Relaxed point defects in Hf7ZrO16 (I-4m2)

Each is one defect in a periodic cell, named by the atoms that it adds and removes. Nearby atoms may have rearranged, and its site needn't be the most stable one. Unless it was free, the lattice is the bulk crystal's, which may come from another functional.

One interstitial Ag atom (AgHf28O64Zr4, charge -1), loosely relaxed in r2SCAN:
97
Lattice="-7.1596 -7.1596 0 7.1596 -7.1596 0 0 0 10.4115" pbc="T T T"
Zr -3.51 -3.713 0.124
Hf 0.085 -7.335 0.158
Zr 3.669 -3.761 0.164
Hf 0.08 -0.22 0.176
O -0.472 -12.589 0.62
O -4.147 -8.919 0.679
O 3.073 -8.894 0.697
O -0.523 -5.358 0.687
O -3.531 -5.554 1.107
O 0.069 -9.186 1.187
O 3.606 -5.62 1.196
O -0.044 -2.137 1.224
O 1.775 -11.006 1.409
O -1.753 -7.48 1.383
O 5.34 -7.456 1.359
O 1.745 -3.933 1.363
O -1.916 -10.836 1.676
O 1.295 -7.148 1.893
O -2.306 -3.533 1.931
O -6.152 -7.119 1.963
Hf 1.898 -9.15 2.421
Hf 5.505 -5.607 2.389
Hf -1.76 -5.535 2.429
Hf 1.68 -2.172 2.48
Ag -3.689 -7.592 2.618
Hf -1.47 -9.21 2.786
Hf 1.957 -5.476 2.782
Hf -5.177 -5.436 2.808
Hf -1.629 -1.834 2.779
O -3.493 -9.717 3.237
O 0 -12.025 3.313
O 3.572 -8.406 3.296
O -0.098 -4.955 3.335
O 3.85 -5.334 3.734
O 0.336 -8.962 3.806
O 0.249 -1.779 3.856
O 2.104 -10.706 3.986
O -1.611 -7.305 4.037
O 5.629 -7.125 3.991
O -3.17 -5.17 3.952
O 1.821 -3.741 4.059
O -1.615 -10.324 4.546
O 1.79 -6.668 4.5
O -1.811 -2.945 4.55
O -5.428 -6.349 4.697
Hf 3.776 -7.172 5.038
Hf -3.52 -10.762 5.145
Hf 0.284 -10.846 5.053
Hf 0.087 -3.65 5.116
Hf -3.432 -7.043 5.172
Zr 0.058 -7.361 5.343
Hf -3.495 -3.684 5.408
Zr 0.077 -0.133 5.385
O -4.158 -8.839 5.781
O -0.507 -12.481 5.945
O 3.069 -8.868 5.919
O -0.544 -5.368 5.92
O 0.001 -9.207 6.419
O 3.561 -5.573 6.351
O -3.585 -5.526 6.498
O -0.006 -2.014 6.455
O 1.808 -10.945 6.631
O -1.816 -7.384 6.642
O 5.345 -7.377 6.608
O 1.774 -3.791 6.596
O -2.359 -10.653 7.043
O 1.294 -7.119 7.117
O -2.217 -3.527 7.109
O -5.851 -7.131 7.161
Hf 5.399 -5.479 7.593
Hf 1.86 -1.972 7.628
Hf 1.844 -9.088 7.665
Hf -1.715 -5.532 7.677
Hf -1.591 -9.01 7.936
Hf 2.007 -5.396 7.921
Hf -5.23 -5.395 8
Hf -1.57 -1.806 7.982
O -0.052 -11.975 8.489
O 3.576 -8.484 8.531
O -3.591 -8.422 8.468
O 0.014 -4.865 8.49
O 0.252 -8.907 9.015
O 3.841 -5.357 8.986
O -3.343 -5.349 8.983
O 0.293 -1.789 9.025
O 1.989 -10.724 9.227
O 5.631 -7.152 9.191
O -1.527 -7.117 9.198
O 2.066 -3.568 9.179
O -1.815 -10.202 9.641
O -5.376 -6.643 9.726
O 1.79 -6.633 9.696
O -1.758 -3.083 9.69
Hf -3.398 -7.204 10.163
Hf 3.774 -7.202 10.226
Hf 0.2 -3.682 10.217
Hf 0.127 -10.819 10.289

One interstitial Ag atom (AgHf28O64Zr4, atomic moments summing to 0.9 μB), loosely relaxed in r2SCAN:
97
Lattice="-7.1596 -7.1596 0 7.1596 -7.1596 0 0 0 10.4115" pbc="T T T"
Hf -3.378 -7.12 0.136
Hf 3.809 -7.055 0.08
Hf 0.178 -3.517 0.132
Hf 0.143 -10.717 0.156
O 4.012 -8.937 0.664
O 0.239 -5.475 0.802
O 0.174 -12.669 0.868
O -3.403 -9.029 0.877
O -0.127 -8.837 1.141
O -3.662 -5.368 1.138
O -0.065 -1.706 1.108
O 3.481 -5.319 1.151
O 1.851 -7.283 1.421
O -1.545 -3.718 1.408
O -1.731 -10.865 1.501
O -5.299 -7.313 1.464
O 5.269 -7.019 1.703
O 1.698 -3.493 1.684
O -1.942 -7.079 1.778
O 1.099 -10.723 1.999
Ag 3.175 -10.534 2.383
Hf -1.979 -9.034 2.444
Hf 5.263 -8.953 2.402
Hf 1.617 -5.43 2.41
Hf 1.505 -12.755 2.505
Hf 1.351 -8.753 2.79
Hf -2.006 -5.33 2.761
Hf 5.08 -5.338 2.773
Hf 1.583 -1.783 2.758
O 3.418 -8.386 3.352
O -0.092 -4.924 3.401
O -3.656 -8.576 3.463
O -0.154 -12.394 3.595
O 3.239 -5.255 3.738
O -0.273 -1.694 3.697
O -0.419 -8.807 3.821
O -3.939 -5.291 3.783
O 1.403 -7.021 4.031
O -2.068 -10.692 4.091
O -5.614 -7.13 4.069
O -2.083 -3.459 4.109
O 5.18 -6.813 4.37
O -1.913 -6.674 4.401
O 1.696 -3.189 4.354
O 1.654 -10.257 4.457
Hf 3.268 -7.118 5.032
Hf -0.23 -3.501 5.048
Hf -0.26 -10.69 5.11
Hf -3.802 -7.108 5.096
Zr 6.965 -7.131 5.277
Hf 3.429 -10.798 5.415
Zr -0.211 -7.232 5.409
Hf 3.415 -3.661 5.356
O 3.427 -8.85 6.047
O -0.132 -12.402 6.143
O -3.744 -8.88 6.057
O -0.153 -5.258 6.069
O 3.625 -5.48 6.332
O 0.097 -1.842 6.309
O 0.05 -9.078 6.408
O -3.464 -5.443 6.373
O 1.699 -7.107 6.643
O -1.85 -3.474 6.648
O -1.894 -10.685 6.707
O -5.387 -7.045 6.688
O 5.573 -7.219 6.927
O 1.951 -3.664 6.93
O 2.006 -10.829 7.015
O -1.671 -7.267 6.971
Hf -5.187 -8.882 7.638
Hf -1.593 -5.295 7.648
Hf -1.594 -12.498 7.72
Hf 1.991 -8.891 7.685
Hf 2.037 -5.429 7.912
Hf -1.488 -1.821 7.898
Hf -1.538 -9.027 7.99
Hf -5.084 -5.432 7.986
O 3.763 -9.351 8.569
O 0.129 -5.875 8.589
O 0.165 -12.835 8.684
O -3.483 -9.323 8.651
O -3.23 -5.497 8.944
O 3.868 -5.464 8.924
O 0.329 -1.865 8.925
O 0.328 -9.088 8.963
O 2.147 -7.3 9.238
O -1.364 -3.725 9.173
O -1.511 -10.844 9.309
O -5.046 -7.246 9.283
O 5.535 -7.424 9.47
O 1.874 -4.014 9.515
O -1.655 -7.596 9.594
O 1.943 -11.099 9.694
Hf 0.286 -7.235 10.229
Zr -3.23 -3.643 10.203
Zr -3.397 -10.794 10.284
Hf -6.89 -7.225 10.251

One interstitial Ag atom (AgHf28O64Zr4, charge +2, atomic moments summing to 0.9 μB), loosely relaxed in r2SCAN:
97
Lattice="-7.1596 -7.1596 0 7.1596 -7.1596 0 0 0 10.4115" pbc="T T T"
Zr -3.612 -3.636 0.05
Hf -0.025 -7.345 0.187
O 0.301 -1.707 0.791
O -3.688 -8.961 0.865
O -3.075 -5.452 0.89
O -0.037 -5.369 0.884
O 3.521 -5.447 0.993
O 0.118 -12.568 1.135
O 3.605 -8.906 1.071
O 0.121 -9.191 1.183
O 1.726 -3.705 1.394
O -1.563 -3.367 1.408
O -1.785 -10.851 1.528
O 5.435 -7.14 1.48
O 1.743 -7.227 1.55
O 2.115 -10.803 1.751
O -5.048 -7.049 1.751
O -1.335 -7.275 1.914
Hf -1.576 -5.144 2.364
Hf 1.755 -1.956 2.355
Hf 1.83 -5.414 2.537
Hf 1.883 -8.982 2.624
Hf 5.407 -8.852 2.596
Hf 5.372 -5.438 2.607
Hf -1.545 -9.203 2.684
Hf 1.688 -12.439 2.81
Ag -3.369 -7.197 3.006
O -3.564 -9.307 3.346
O 0.111 -1.397 3.381
O -3.372 -5.077 3.483
O 0.031 -5.483 3.599
O 3.574 -5.276 3.56
O -0.087 -12.478 3.71
O 3.653 -9.004 3.669
O 0.143 -9.026 3.776
O 1.696 -3.575 3.987
O -1.566 -3.437 3.99
O 1.885 -7.183 4.103
O 5.31 -7.137 4.103
O -1.734 -10.7 4.224
O 1.825 -10.819 4.369
O -5.252 -6.739 4.431
O -1.948 -7.453 4.526
Zr 0.059 -7.173 5.112
Hf 3.549 -3.593 5.067
Hf -3.386 -3.533 5.055
Hf 3.602 -7.204 5.231
Zr -7.14 -7.146 5.166
Hf 0.062 -3.685 5.205
Hf 0.01 -10.698 5.396
Hf -3.655 -7.082 5.727
O 0.266 -1.821 5.995
O -3.87 -9.035 6.088
O 3.698 -5.387 6.131
O -0.271 -5.45 6.169
O -0.107 -12.546 6.303
O 3.434 -8.994 6.266
O -3.63 -5.128 6.306
O -0.123 -8.816 6.381
O 1.724 -3.785 6.627
O -1.737 -3.434 6.612
O 5.341 -7.258 6.708
O 1.766 -7.082 6.691
O -1.841 -10.668 6.802
O 1.434 -10.69 7.03
O -5.358 -7.123 6.976
O -2.103 -7.115 7.099
Hf 5.288 -5.367 7.64
Hf 1.725 -1.946 7.642
Hf -1.852 -5.179 7.741
Hf 1.682 -8.844 7.762
Hf 5.181 -8.942 7.865
Hf 1.735 -5.397 7.864
Hf 1.678 -12.487 7.98
Hf -1.753 -8.928 7.983
O -0.072 -1.804 8.65
O -3.694 -8.81 8.7
O -0.078 -5.19 8.727
O -3.581 -5.445 8.821
O 3.556 -5.39 8.783
O -0.23 -12.531 8.906
O 3.382 -8.996 8.882
O 0.065 -9.046 9.007
O 1.781 -3.551 9.204
O -1.881 -3.52 9.244
O 5.228 -7.3 9.32
O 1.676 -7.081 9.345
O -1.872 -10.625 9.373
O -5.508 -6.939 9.511
O 1.736 -11.042 9.602
O -1.748 -7.408 9.618
Hf -0.03 -3.559 10.226
Hf -3.681 -7.165 10.256
Hf 6.995 -7.108 10.325
Hf -0.121 -10.854 10.389
Hf 3.465 -7.201 10.363
Zr 3.505 -3.622 10.355

One interstitial Ag atom (AgHf28O64Zr4, charge -2, atomic moments summing to 0.8 μB), loosely relaxed in r2SCAN:
97
Lattice="-7.1596 -7.1596 0 7.1596 -7.1596 0 0 0 10.4115" pbc="T T T"
Hf -0.012 -14.275 0.096
Zr 3.468 -10.663 0.098
Zr -3.532 -10.629 0.13
Hf 0.032 -7.034 0.056
O -0.443 -8.866 0.714
O -3.804 -5.453 0.815
O 3.439 -5.421 0.842
O 0.452 -5.299 0.916
O 0.061 -12.429 1.04
O -3.404 -8.778 1.019
O 0.013 -1.821 1.005
O 3.748 -8.784 1.073
O 1.479 -10.383 1.442
O 1.782 -7.268 1.362
O -1.701 -6.909 1.392
O -1.805 -10.757 1.538
O -1.42 -3.781 1.604
O 1.975 -3.431 1.6
O -5.689 -7.198 1.806
O 5.7 -7.023 1.797
Hf 1.854 -12.417 2.247
Hf -1.695 -1.796 2.285
Hf -1.712 -8.863 2.455
Hf 1.943 -5.313 2.458
Hf -1.438 -12.408 2.747
Hf 2.085 -8.791 2.708
Hf -1.821 -5.478 2.787
Hf 1.664 -1.774 2.763
Ag -3.532 -3.602 3.17
O 0.145 -8.517 3.255
O -3.741 -6.115 3.383
O 3.778 -5.002 3.385
O 0.093 -5.407 3.545
O -3.544 -9.005 3.568
O 0.41 -12.114 3.69
O 4.025 -8.404 3.685
O -0.218 -2.07 3.656
O 2.064 -6.935 4
O -1.526 -10.467 4.091
O -1.727 -7.24 4.105
O 1.803 -3.619 4.187
O -5.519 -7.7 4.489
O 5.554 -6.478 4.478
O 1.812 -9.856 4.632
O -1.899 -4.225 4.629
Zr 0.213 -7.157 4.936
Hf -3.412 -10.702 4.951
Hf -3.581 -7.29 5.082
Hf 0.008 -3.663 5.173
Hf 0.128 -10.751 5.311
Hf 3.75 -7.121 5.292
Zr -0.042 -0.144 5.506
Hf 3.475 -10.803 5.718
O -4.139 -5.57 6.068
O 3.493 -5.205 6.13
O -3.71 -9.103 6.243
O -0.099 -8.811 6.18
O -0.096 -5.49 6.241
O -0.573 -1.986 6.206
O 0.059 -12.514 6.371
O 3.62 -8.863 6.403
O -1.721 -10.734 6.628
O 1.842 -7.096 6.554
O -2.103 -7.218 6.667
O 1.424 -3.569 6.799
O 5.306 -7.133 6.947
O 1.739 -10.74 6.966
O -5.757 -7.374 7.063
O -2.201 -3.739 7.138
Hf -1.763 -8.962 7.683
Hf 1.734 -8.808 7.656
Hf -1.706 -5.565 7.741
Hf 1.758 -5.342 7.716
Hf -1.79 -12.437 7.759
Hf -5.447 -5.5 7.923
Hf 1.871 -1.938 7.914
Hf 5.3 -9.016 7.997
O 0.032 -9.316 8.641
O -3.511 -5.663 8.646
O 3.564 -5.71 8.626
O -3.492 -8.89 8.846
O -0.043 -5.196 8.829
O 0.051 -1.942 8.814
O -0.157 -12.774 8.901
O 3.318 -8.986 8.919
O 1.576 -7.165 9.123
O -1.572 -7.232 9.165
O -1.895 -10.877 9.266
O 1.947 -3.652 9.323
O 1.744 -11.196 9.477
O 5.314 -7.508 9.613
O -5.343 -7.203 9.571
O -1.856 -3.368 9.572
Hf 3.395 -7.159 10.212
Hf -3.395 -7.137 10.214
Hf -0.036 -10.671 10.331
Hf -0.002 -3.567 10.356

One interstitial Ag atom (AgHf28O64Zr4, charge -3), loosely relaxed in r2SCAN:
97
Lattice="-7.1596 -7.1596 0 7.1596 -7.1596 0 0 0 10.4115" pbc="T T T"
Hf 0.111 -10.661 0.03
Hf -0.031 -7.156 0.006
Zr 3.51 -3.515 0.02
Hf -3.618 -6.897 0.122
Hf 3.536 -7.132 0.188
Hf -0.072 -3.289 0.203
O 0.911 -12.63 0.488
O 4.326 -8.991 0.594
O -3.136 -8.798 0.597
O 0.346 -5.241 0.683
O -0.413 -8.975 1.039
O 5.547 -6.691 1.206
O 3.197 -5.367 1.156
O -3.525 -5.047 1.232
O 0.007 -1.432 1.23
O 1.945 -10.265 1.252
O -1.732 -6.828 1.434
O 1.754 -3.224 1.458
O 1.459 -7.195 1.676
O -2.53 -10.723 1.848
O -4.593 -7.213 1.91
O -1.275 -3.538 1.935
Hf 1.783 -12.433 2.4
Hf -2.046 -8.668 2.38
Hf 5.289 -8.603 2.411
Hf 1.509 -5.094 2.392
Hf 4.695 -5.501 2.613
Ag -0.442 -11.092 2.655
Hf 1.866 -8.832 2.794
Hf -2.004 -5.222 2.787
Hf 1.519 -1.532 2.868
O -6.63 -6.667 3.176
O 3.735 -9.549 3.328
O -0.075 -5.754 3.382
O -3.674 -9.227 3.459
O -0.276 -8.917 3.715
O -3.858 -5.391 3.854
O 3.069 -5.388 3.868
O -0.39 -1.838 3.917
O -2.062 -7.14 4.017
O 5.16 -7.006 4.005
O 1.472 -3.508 4.001
O 1.647 -10.623 4.073
O -1.863 -11.21 4.54
O 1.855 -7.66 4.5
O -1.773 -4.138 4.581
O -5.296 -7.875 4.775
Zr -0.188 -7.083 5.018
Hf 3.346 -3.432 5.02
Hf 3.446 -10.678 5.09
Zr 7.022 -7.121 5.075
Hf -0.066 -10.541 5.361
Hf -3.605 -7.022 5.405
Hf 3.523 -6.908 5.396
Hf -0.077 -3.381 5.384
O 0.561 -12.503 5.814
O 4.103 -8.909 5.892
O -3.007 -8.983 5.983
O 0.512 -5.37 5.952
O 0.047 -8.704 6.375
O -3.541 -5.141 6.426
O 3.599 -5.06 6.427
O 0.006 -1.532 6.481
O 1.84 -10.486 6.593
O -1.75 -6.923 6.635
O 5.367 -6.863 6.605
O 1.807 -3.302 6.614
O -1.214 -10.765 7.139
O 2.316 -7.135 7.101
O -1.286 -3.586 7.133
O -4.819 -7.173 7.178
Hf 1.786 -12.351 7.608
Hf 5.332 -8.722 7.643
Hf -1.812 -8.769 7.702
Hf 1.758 -5.137 7.697
Hf 1.639 -8.87 7.903
Hf -1.86 -5.334 8.013
Hf 5.165 -5.289 7.98
Hf 1.668 -1.749 8.025
O 0.042 -13.019 8.43
O -3.499 -9.509 8.535
O 3.627 -9.418 8.453
O 0.104 -5.936 8.561
O -0.166 -8.976 8.944
O -3.763 -5.367 8.983
O 3.352 -5.34 9.012
O -0.235 -1.752 9.028
O 1.616 -10.764 9.08
O 5.114 -7.157 9.144
O -1.972 -7.17 9.241
O 1.521 -3.566 9.234
O 1.864 -7.79 9.687
O -5.306 -7.69 9.702
O -1.709 -4.075 9.681
O -1.668 -11.342 9.783
Zr 3.465 -10.655 10.202
Hf 7.027 -7.06 10.184

One interstitial Fe atom (FeHf28O64Zr4, charge +2), loosely relaxed in r2SCAN:
97
Lattice="-7.1596 -7.1596 0 7.1596 -7.1596 0 0 0 10.4115" pbc="T T T"
Hf 0.049 -7.099 0.045
Zr 3.46 -3.484 0.019
Hf 0.015 -3.473 0.063
Fe -5.35 -5.384 0.674
O -0.157 -12.501 0.913
O 0.226 -9.008 0.854
O -3.386 -5.412 0.913
O 3.492 -8.944 1.013
O 0.055 -5.29 0.999
O 3.529 -5.331 0.978
O 0.063 -1.688 1.02
O -3.639 -8.835 1.078
O -1.828 -10.653 1.492
O -1.657 -7.169 1.536
O 1.763 -7.117 1.51
O 5.297 -7.145 1.532
O -1.76 -3.511 1.549
O 1.777 -3.488 1.562
O 1.855 -10.942 1.807
O -5.407 -6.918 1.861
Hf 1.726 -8.98 2.48
Hf -1.825 -5.343 2.542
Hf 5.292 -5.316 2.492
Hf -5.421 -8.822 2.58
Hf 1.716 -5.316 2.576
Hf -1.919 -8.919 2.658
Hf 5.296 -8.901 2.68
Hf 1.77 -12.492 3.157
O -0.039 -9 3.509
O 3.464 -8.947 3.603
O 3.544 -5.361 3.561
O -0.085 -5.322 3.581
O 0.001 -1.696 3.616
O -0.195 -12.501 3.697
O -3.691 -8.907 3.676
O -3.471 -5.241 3.677
O 1.717 -7.109 4.049
O -1.903 -10.662 4.101
O -1.853 -7.234 4.144
O 1.739 -3.628 4.126
O 5.281 -7.231 4.156
O -1.794 -3.408 4.167
O 1.745 -10.791 4.438
O -5.357 -7.063 4.422
Zr -0.042 -7.212 5.13
Hf 3.462 -7.176 5.081
Hf -0.037 -3.585 5.144
Hf -0.164 -10.791 5.189
Hf 3.499 -3.666 5.151
Zr 7.045 -7.166 5.253
Hf -3.552 -3.575 5.303
Hf -3.553 -7.269 5.351
O 0.116 -9.011 6.135
O 0.282 -12.513 6.216
O 3.645 -8.849 6.23
O -3.406 -5.419 6.183
O -0.075 -5.377 6.172
O 3.663 -5.439 6.161
O 0.119 -1.841 6.227
O -3.535 -9.1 6.28
O -1.707 -10.838 6.711
O 1.765 -7.137 6.656
O 1.811 -3.705 6.714
O -1.783 -3.536 6.748
O -1.765 -7.273 6.778
O 5.547 -7.149 6.804
O 2.159 -10.775 7.029
O -5.139 -7.227 7.025
Hf -1.764 -5.376 7.64
Hf 1.797 -8.916 7.688
Hf 1.752 -1.935 7.729
Hf -1.821 -9.057 7.806
Hf 5.339 -8.932 7.811
Hf 1.684 -5.442 7.774
Hf 5.229 -5.403 7.796
Hf -5.388 -5.408 7.883
O 0.072 -9.421 8.619
O -0.131 -12.591 8.763
O 3.53 -9.107 8.816
O -3.397 -5.528 8.784
O -0.055 -5.533 8.811
O 3.443 -5.463 8.791
O 0.043 -1.577 8.814
O -3.678 -8.889 8.863
O -1.968 -10.765 9.29
O 1.727 -7.322 9.283
O 5.198 -7.227 9.335
O 1.687 -3.568 9.31
O -1.653 -3.482 9.316
O -1.614 -7.56 9.375
O 1.802 -11.183 9.69
O -5.37 -6.817 9.744
Hf -0.168 -10.709 10.269
Hf -3.377 -7.193 10.274
Hf 6.965 -7.152 10.323
Hf 3.458 -7.138 10.405
Zr -3.428 -3.522 10.357

One interstitial Fe atom (FeHf28O64Zr4, charge +4, atomic moments summing to 1.9 μB), loosely relaxed in r2SCAN:
97
Lattice="-7.1596 -7.1596 0 7.1596 -7.1596 0 0 0 10.4115" pbc="T T T"
Zr 3.754 -10.54 0.037
Hf -0.008 -3.542 0.047
Hf 0.065 -7.124 0.061
Fe -5.262 -5.432 0.673
O 0.323 -9.044 0.834
O -3.436 -5.438 0.8
O 0.106 -12.515 0.898
O -0.025 -5.324 1.05
O 3.528 -5.338 1.026
O 0.089 -1.716 0.967
O -3.637 -8.915 1.069
O 3.561 -8.835 1.096
O -1.738 -10.721 1.468
O -1.721 -7.216 1.462
O 1.733 -7.104 1.509
O 5.426 -7.065 1.497
O 1.737 -3.542 1.521
O -1.801 -3.524 1.573
O 2.019 -10.971 1.795
O -5.268 -6.855 1.946
Hf -5.424 -8.877 2.519
Hf 1.711 -8.949 2.542
Hf -1.796 -5.413 2.523
Hf 1.668 -5.313 2.588
Hf 5.215 -5.332 2.582
Hf -1.986 -8.963 2.659
Hf 5.312 -8.867 2.696
Hf 1.802 -12.441 3.281
O -0.092 -9.048 3.497
O 0.04 -1.474 3.545
O 3.471 -8.949 3.643
O 3.456 -5.373 3.608
O -0.112 -5.327 3.629
O -3.411 -5.057 3.614
O -0.197 -12.447 3.682
O -3.742 -8.855 3.687
O 1.668 -7.193 4.032
O -1.989 -10.68 4.074
O -1.882 -7.214 4.081
O 5.232 -7.144 4.123
O 1.697 -3.569 4.081
O -1.709 -3.223 4.217
O 1.735 -10.728 4.466
O -5.322 -6.892 4.527
Zr -0.091 -7.222 5.139
Hf 3.418 -7.184 5.084
Hf -0.217 -10.796 5.159
Zr 7.035 -7.143 5.23
Hf 3.44 -3.688 5.181
Hf -0.017 -3.593 5.206
Hf -3.496 -3.534 5.279
Hf -3.546 -7.292 5.385
O -3.301 -5.398 6.095
O 0.269 -12.482 6.234
O 0.027 -9.037 6.161
O 3.596 -5.464 6.2
O -0.079 -5.397 6.202
O 0.199 -1.802 6.169
O -3.545 -9.128 6.293
O 3.637 -8.825 6.282
O 1.709 -7.163 6.637
O -1.757 -10.884 6.667
O 1.775 -3.722 6.698
O -1.764 -7.292 6.757
O 5.546 -7.151 6.781
O -1.747 -3.502 6.767
O 2.246 -10.803 7.055
O -5.091 -7.214 7.062
Hf -1.788 -5.374 7.609
Hf -1.767 -9.102 7.748
Hf 1.803 -8.943 7.66
Hf 1.741 -1.933 7.706
Hf 5.287 -8.914 7.827
Hf 1.644 -5.467 7.773
Hf 5.214 -5.419 7.788
Hf -5.405 -5.413 7.873
O 0.134 -9.56 8.597
O -3.381 -5.723 8.716
O -0.15 -12.624 8.791
O 3.413 -5.416 8.825
O 0.026 -1.498 8.762
O 3.466 -9.097 8.889
O -3.679 -8.893 8.855
O -0.093 -5.483 8.865
O -1.974 -10.771 9.262
O -1.51 -7.708 9.349
O 1.701 -7.287 9.252
O 5.132 -7.226 9.309
O 1.653 -3.538 9.285
O -1.695 -3.42 9.342
O 1.859 -11.3 9.742
O -5.364 -6.809 9.848
Hf -3.27 -7.312 10.196
Hf -0.206 -10.71 10.262
Hf 6.89 -7.199 10.29
Hf 3.41 -7.094 10.395
Zr 3.431 -3.546 10.372

One interstitial Fe atom (FeHf28O64Zr4, atomic moments summing to 2 μB), loosely relaxed in r2SCAN:
97
Lattice="-7.1596 -7.1596 0 7.1596 -7.1596 0 0 0 10.4115" pbc="T T T"
Hf 0.016 -10.581 0.246
Hf -3.502 -7.217 0.244
O 3.951 -5.432 0.868
O 0.318 -1.861 0.863
O 0.228 -12.517 0.952
O -3.631 -5.266 1.017
O -3.484 -9.048 1.124
O -0.038 -8.724 1.137
O 3.535 -8.744 1.114
O -0.133 -5.273 1.063
O 1.768 -6.947 1.491
O 1.901 -3.708 1.525
O -1.85 -3.405 1.531
O -1.633 -10.726 1.642
O -5.246 -7.194 1.623
O 5.663 -7.221 1.59
O 1.699 -10.606 1.791
O -1.961 -7.123 1.811
Hf 1.728 -8.723 2.545
Hf -1.881 -5.205 2.514
Hf 1.709 -1.867 2.517
Hf 5.28 -5.414 2.551
Hf 1.761 -12.51 2.666
Hf 5.182 -8.882 2.678
Hf 1.592 -5.323 2.712
Hf -1.813 -8.948 2.753
O 3.493 -5.199 3.463
O -0.09 -1.738 3.484
O -0.111 -12.544 3.581
O -3.526 -5.55 3.623
O 0.084 -9.097 3.699
O -3.717 -9.013 3.669
O 3.4 -8.982 3.721
O -0.212 -5.409 3.688
O -5.455 -7.134 4.125
O 1.722 -7.082 4.128
O 5.167 -7.135 4.119
O 1.61 -3.59 4.139
O -1.901 -3.539 4.132
O -1.856 -10.698 4.207
O 1.795 -11.122 4.356
O -1.817 -7.539 4.397
Hf -3.698 -7.282 5.132
Zr 7.055 -7.202 5.081
Hf 3.467 -3.594 5.12
Hf -0.051 -10.825 5.164
Hf -0.136 -3.629 5.232
Zr -0.052 -7.229 5.324
Hf 3.465 -7.246 5.289
Hf -3.617 -3.654 5.286
O 3.25 -5.362 6.053
O -0.383 -1.797 6.057
O 0.039 -12.624 6.212
O -3.557 -5.533 6.201
O 0.007 -9.096 6.304
O -3.473 -9.031 6.299
O 3.543 -9.015 6.275
O 0.033 -5.378 6.255
O -5.377 -7.394 6.652
O 1.67 -3.471 6.743
O -1.776 -10.921 6.751
O 1.753 -7.23 6.781
O 5.174 -7.105 6.76
O -1.852 -3.665 6.767
O 1.826 -10.781 6.885
O -1.643 -7.204 6.99
Hf -5.303 -5.532 7.545
Hf -1.706 -9.119 7.713
Hf 1.827 -5.347 7.696
Hf -1.738 -1.813 7.742
Hf -1.614 -12.61 7.884
Hf -5.145 -8.987 7.922
Hf 1.758 -8.993 7.881
Hf -1.804 -5.401 7.907
O 3.645 -5.392 8.694
O -3.645 -5.048 8.729
O 0.102 -1.764 8.676
O 0.182 -12.761 8.775
O 3.623 -8.861 8.825
O 0.072 -5.295 8.833
O -3.341 -9.008 8.931
O -0.094 -8.704 8.894
O 1.817 -7.076 9.329
O 1.92 -3.569 9.328
O -1.691 -3.467 9.334
O -1.582 -10.863 9.369
O -5.154 -7.281 9.374
O 5.455 -7.185 9.364
O 1.716 -10.321 9.554
O -1.84 -6.753 9.612
Fe 1.863 -12.355 9.969
Hf 3.613 -7.126 10.254
Hf 0.1 -3.589 10.298
Zr -3.442 -10.767 10.398
Zr 3.658 -10.567 10.386
Hf -7.073 -7.201 10.393
Hf 0.049 -7.038 10.352

One interstitial Fe atom (FeHf28O64Zr4, charge +1, atomic moments summing to 3 μB), loosely relaxed in r2SCAN:
97
Lattice="-7.1596 -7.1596 0 7.1596 -7.1596 0 0 0 10.4115" pbc="T T T"
Hf 0.057 -7.101 0.042
Hf -0.03 -3.585 0.008
Zr 3.668 -10.614 0.075
Hf 7.055 -7.22 0.068
Fe -5.303 -5.444 0.091
O 0.294 -8.948 0.866
O -3.364 -5.452 0.886
O -0.026 -12.439 1.018
O 3.713 -5.353 0.994
O -0.02 -5.335 1.039
O -3.633 -8.899 1.081
O 3.633 -8.827 1.073
O 0.022 -1.842 1.069
O -1.741 -10.609 1.519
O -1.681 -7.249 1.518
O 1.814 -7.075 1.541
O 1.974 -10.795 1.634
O -1.811 -3.55 1.598
O 1.842 -3.604 1.645
O -5.509 -7.067 1.667
O 5.531 -7.15 1.69
Hf -1.834 -12.429 2.494
Hf 1.737 -8.927 2.531
Hf -1.859 -5.399 2.526
Hf 1.727 -1.735 2.525
Hf -1.955 -8.933 2.7
Hf 5.349 -8.934 2.71
Hf 1.742 -5.353 2.695
Hf 1.663 -12.499 2.81
O -0.057 -8.967 3.503
O 3.49 -9.031 3.628
O 3.616 -5.502 3.588
O -0.1 -5.441 3.606
O -3.596 -5.322 3.569
O -0.176 -12.525 3.696
O -3.752 -8.981 3.68
O 0.058 -1.868 3.679
O -1.903 -10.685 4.134
O -1.913 -7.225 4.123
O 1.746 -7.182 4.128
O 1.685 -10.802 4.219
O -5.417 -7.045 4.242
O -1.813 -3.543 4.19
O 5.331 -7.41 4.29
O 1.756 -3.823 4.28
Zr -0.08 -7.147 5.143
Hf -0.127 -10.769 5.182
Hf 3.523 -10.705 5.175
Hf -3.643 -7.168 5.247
Hf 3.513 -7.17 5.159
Hf -0.056 -3.568 5.201
Zr 7.106 -7.188 5.287
Hf 3.518 -3.593 5.273
O -0.125 -8.967 6.127
O -3.477 -8.956 6.227
O 3.608 -8.918 6.246
O -3.66 -5.353 6.162
O 3.525 -5.427 6.214
O 0.014 -5.346 6.235
O 0.086 -12.509 6.257
O -0.011 -1.849 6.309
O -1.805 -10.823 6.749
O 1.73 -7.197 6.729
O -1.802 -7.115 6.73
O 1.837 -10.678 6.767
O -5.339 -7.216 6.844
O -1.837 -3.602 6.774
O 5.438 -7.142 6.866
O 1.874 -3.547 6.859
Hf 1.81 -12.484 7.691
Hf -1.767 -8.955 7.685
Hf 1.77 -5.396 7.726
Hf 5.347 -8.97 7.775
Hf 1.827 -8.934 7.784
Hf -1.757 -5.365 7.799
Hf 5.365 -5.384 7.897
Hf 1.74 -1.785 7.93
O 0.026 -9.183 8.683
O -3.558 -5.603 8.727
O 0.053 -12.6 8.84
O -3.517 -8.953 8.824
O 3.495 -5.363 8.816
O 0.034 -5.338 8.841
O 3.582 -8.958 8.864
O -0.089 -1.724 8.888
O -1.82 -10.832 9.344
O -1.618 -7.276 9.291
O 1.759 -7.208 9.319
O 1.856 -10.86 9.398
O -1.778 -3.626 9.352
O 1.744 -3.451 9.447
O -5.352 -7.323 9.54
O 5.298 -7.077 9.454
Hf -0.06 -10.664 10.306
Hf -3.381 -7.265 10.283
Hf 3.498 -7.103 10.384
Zr 3.55 -3.55 10.41
